Relaxed structures from a DFT study of the aqueous oxidation of the Si-C bond of Si(OSiH3)3-CH3 (a cluster model of a low-k organosilicate) by HO2⁻; 3 further explicit waters, multistep oxidation

They can include metastable forms and fragments. Learned potentials proposed many of the starting structures.

The reactants' complex (1 C, 19 H, 8 O and 4 Si atoms, charge -1, singlet), relaxed in B3LYP-D4 in a continuum of water:
32
pbc="F F F"
Si -0.838 1.556 -2.636
O 0.052 1.252 -1.273
Si -0.012 1.407 0.356
O -1.263 0.474 0.866
Si -2.263 0.28 2.176
O 1.353 0.743 0.96
Si 3.004 0.768 0.866
C -0.214 3.157 0.876
O -1.439 -1.928 -0.777
O -0.19 -2.596 -0.407
O 1.608 -1.286 -1.808
O 0.482 -1.979 2.075
O -0.38 -4.948 -1.55
H -0.271 0.741 -3.731
H -0.746 2.996 -2.972
H -2.255 1.19 -2.401
H -1.487 0.415 3.43
H -3.319 1.318 2.133
H -2.871 -1.064 2.08
H 3.427 1.217 -0.481
H 3.502 -0.598 1.135
H 3.529 1.704 1.888
H -0.276 3.233 1.974
H -1.134 3.586 0.447
H 0.642 3.762 0.536
H -1.399 -1.097 -0.264
H 0.926 -1.803 -1.271
H 1.296 -0.37 -1.748
H 0.195 -2.229 1.144
H 0.783 -1.062 1.975
H -0.31 -4.035 -1.122
H -0.131 -4.806 -2.475

The products' complex (1 C, 19 H, 8 O and 4 Si atoms, charge -1, singlet), relaxed in B3LYP-D4 in a continuum of water:
32
pbc="F F F"
Si -3.338 -0.262 -2.195
O -2.079 -0.879 -1.337
Si -0.973 -0.484 -0.187
O -1.823 -0.095 1.166
Si -2.037 -0.338 2.774
O -0.312 0.958 -0.689
Si -0.362 2.541 -0.22
C 1.876 -0.199 2.463
O 2.283 -0.899 1.295
O 0.111 -1.608 0.015
O 1.466 -2.346 -2.129
O 3.483 0.792 -0.528
O 1.671 0.37 -2.691
H -4.502 -0.024 -1.306
H -2.948 1.02 -2.833
H -3.708 -1.245 -3.24
H -3.493 -0.371 3.055
H -1.425 -1.622 3.196
H -1.419 0.773 3.536
H -1.751 3.057 -0.297
H 0.506 3.3 -1.148
H 0.136 2.688 1.168
H 2.775 0.141 2.999
H 1.266 0.688 2.216
H 1.293 -0.848 3.141
H 1.456 -1.193 0.802
H 0.952 -2.118 -1.294
H 2.308 -2.709 -1.818
H 2.92 0.692 -1.325
H 3.069 0.187 0.133
H 1.665 -0.614 -2.607
H 0.931 0.648 -2.117

An intermediate (1 C, 19 H, 8 O and 4 Si atoms, charge -1, singlet), relaxed in B3LYP-D4 in a continuum of water:
32
pbc="F F F"
Si 2.852 -0.008 1.085
O 1.257 0.282 0.866
Si 0.141 -0.4 -0.357
O 1.412 -0.99 -1.277
Si 1.667 -2.258 -2.28
O -0.334 1.166 -0.786
Si 0.348 2.641 -0.524
C -0.656 -1.561 0.885
O -1.152 -1 -1.554
O -1.203 -0.25 -2.801
O -0.242 1.2 2.954
O -2.778 1.581 1.722
O -3.467 -0.216 -0.367
H 3.254 0.651 2.356
H 3.151 -1.459 1.207
H 3.695 0.552 -0.003
H 1.204 -1.975 -3.661
H 3.129 -2.512 -2.318
H 0.985 -3.482 -1.787
H -0.379 3.593 -1.402
H 0.203 3.099 0.876
H 1.782 2.663 -0.903
H -1.24 -0.983 1.618
H -1.321 -2.31 0.433
H 0.137 -2.083 1.442
H -1.057 0.661 -2.466
H 0.349 0.867 2.234
H -0.315 0.459 3.573
H -1.893 1.379 2.094
H -2.931 0.926 1.006
H -2.65 -0.533 -0.835
H -3.949 0.3 -1.029
